Relaxed structures: P-3m1 MgBr2(0001) on P63/m Si3N4(0001)

4 cells of MgBr2(0001) on 1 of Si3N4(0001), with [1-210] along [11-20]; the film is strained by −0.7% and −0.7% in the plane and +0.9% along its normal. The learned potential PET-MAD placed the film on the substrate, for up to three pairs of terminations. DFT then relaxed up to 6 Å on each side of the interface, with the rest of the substrate held and the rest of the film rigid, and the same atoms of each slab alone.

The interface (24 Br, 12 Mg, 52 N and 39 Si atoms), relaxed in r2SCAN+rVV10:
127
Lattice="7.5971 0 0 -3.7985 6.5793 0 0 0 50.4" pbc="T T F"
N -0.004 4.39 7.112
N 5.223 0.261 7.305
N 1.411 1.934 7.312
N 4.756 4.396 7.309
Si 0.042 2.711 7.579
Si -1.481 5.187 7.581
Si 1.431 5.266 7.576
Si 5.189 1.178 8.71
Si 2.226 1.498 8.712
Si 3.978 3.906 8.713
N 3.799 2.194 8.768
N -1.04 2.274 8.808
N 2.345 4.546 8.81
N -1.315 6.343 8.811
N 5.251 0.237 10.231
N 1.377 1.915 10.231
N -0.002 4.386 10.229
N 4.764 4.431 10.232
Si -0.185 2.654 10.283
Si 1.59 5.095 10.285
Si -1.41 5.412 10.285
Si 5.178 1.157 11.694
Si 2.211 1.518 11.694
N -1.023 2.185 11.708
N 3.799 2.193 11.698
Si 4.006 3.905 11.694
N 2.416 4.599 11.708
N -1.394 6.373 11.709
N 5.205 0.201 13.15
N 1.37 1.972 13.15
Si -0.215 2.672 13.15
N 0 4.386 13.15
N 4.821 4.407 13.15
Si 1.592 5.057 13.15
Si -1.377 5.43 13.15
Si 5.176 1.149 14.601
Si 2.206 1.522 14.601
N -1.022 2.172 14.601
N 3.799 2.193 14.601
Si 4.014 3.907 14.601
N 2.428 4.608 14.601
N -1.406 6.378 14.601
N 5.205 0.201 16.053
N 1.37 1.972 16.053
Si -0.215 2.672 16.053
N 0 4.386 16.053
N 4.821 4.407 16.053
Si 1.592 5.057 16.053
Si -1.377 5.43 16.053
Si 5.176 1.149 17.504
Si 2.206 1.522 17.504
N -1.022 2.172 17.504
N 3.799 2.193 17.504
Si 4.014 3.907 17.504
N 2.428 4.608 17.504
N -1.406 6.378 17.504
N 5.205 0.201 18.955
N 1.37 1.972 18.955
Si -0.215 2.672 18.955
N 0 4.386 18.955
N 4.821 4.407 18.955
Si 1.592 5.057 18.955
Si -1.377 5.43 18.955
Si 5.178 1.155 20.416
Si 2.211 1.517 20.415
N -1.02 2.183 20.403
N 3.799 2.193 20.405
Si 4.008 3.906 20.415
N 2.419 4.604 20.403
N -1.397 6.371 20.403
Si -0.181 2.657 21.833
Si 1.589 5.092 21.833
Si -1.405 5.408 21.833
N 5.243 0.234 21.876
N 1.382 1.921 21.876
N 0.001 4.386 21.877
N 4.773 4.422 21.876
N 3.8 2.192 23.345
N -1.022 2.254 23.308
N 2.358 4.565 23.308
N -1.333 6.337 23.308
Si 5.193 1.179 23.392
Si 2.225 1.492 23.391
Si 3.981 3.906 23.391
Si 0.034 2.699 24.562
Si -1.474 5.201 24.564
Si 1.447 5.256 24.565
N 5.218 0.261 24.799
N 1.419 1.93 24.798
N 4.763 4.386 24.798
N 0.002 4.385 24.99
Br -0.032 2.183 27.747
Br 3.825 2.175 27.704
Br 1.95 5.409 27.741
Br -1.837 5.514 27.746
Mg 1.949 1.109 29.226
Mg 5.689 1.083 29.223
Mg 3.841 4.334 29.223
Mg 0.028 4.368 29.265
Br -3.771 6.561 30.707
Br -1.878 3.279 30.755
Br 1.924 3.264 30.755
Br 0.038 6.563 30.755
Br 1.935 1.082 34.026
Br 5.733 1.082 34.026
Br 0.035 4.372 34.026
Br 3.834 4.372 34.026
Mg -1.864 3.275 35.533
Mg 1.934 3.275 35.533
Mg -3.763 6.565 35.533
Mg 0.035 6.565 35.533
Br 0.035 2.179 37.04
Br 3.834 2.179 37.04
Br -1.864 5.468 37.04
Br 1.934 5.468 37.04
Br 1.936 1.078 40.348
Br 5.735 1.078 40.348
Br 0.037 4.368 40.348
Br 3.836 4.368 40.348
Mg -1.863 3.269 41.855
Mg 1.935 3.269 41.855
Mg -3.763 6.559 41.855
Mg 0.036 6.559 41.855
Br 0.037 2.176 43.369
Br 3.835 2.176 43.369
Br -1.863 5.465 43.369
Br 1.936 5.465 43.369

The strained slab of P-3m1 MgBr2(0001) alone (24 Br and 12 Mg atoms), relaxed in r2SCAN+rVV10:
36
Lattice="7.5971 0 0 -3.7985 6.5793 0 0 0 28.8" pbc="T T F"
Br 0.05 2.183 6.572
Br 3.846 2.182 6.57
Br -1.85 5.471 6.572
Br 1.948 5.473 6.573
Mg 1.947 1.087 8.086
Mg 5.745 1.089 8.083
Mg 0.046 4.377 8.085
Mg 3.846 4.377 8.085
Br -1.849 3.279 9.591
Br 1.948 3.278 9.589
Br -3.75 6.569 9.589
Br 0.05 6.569 9.591
Br 1.954 1.093 12.887
Br 5.752 1.093 12.887
Br 0.055 4.383 12.887
Br 3.853 4.383 12.887
Mg -1.845 3.287 14.394
Mg 1.954 3.287 14.394
Mg -3.744 6.576 14.394
Mg 0.055 6.576 14.394
Br 0.055 2.19 15.901
Br 3.853 2.19 15.901
Br -1.845 5.48 15.901
Br 1.954 5.48 15.901
Br 1.956 1.089 19.209
Br 5.754 1.089 19.209
Br 0.057 4.379 19.209
Br 3.855 4.379 19.209
Mg -1.844 3.28 20.716
Mg 1.955 3.28 20.716
Mg -3.743 6.57 20.716
Mg 0.055 6.57 20.716
Br 0.056 2.187 22.23
Br 3.855 2.187 22.23
Br -1.843 5.477 22.23
Br 1.955 5.477 22.23
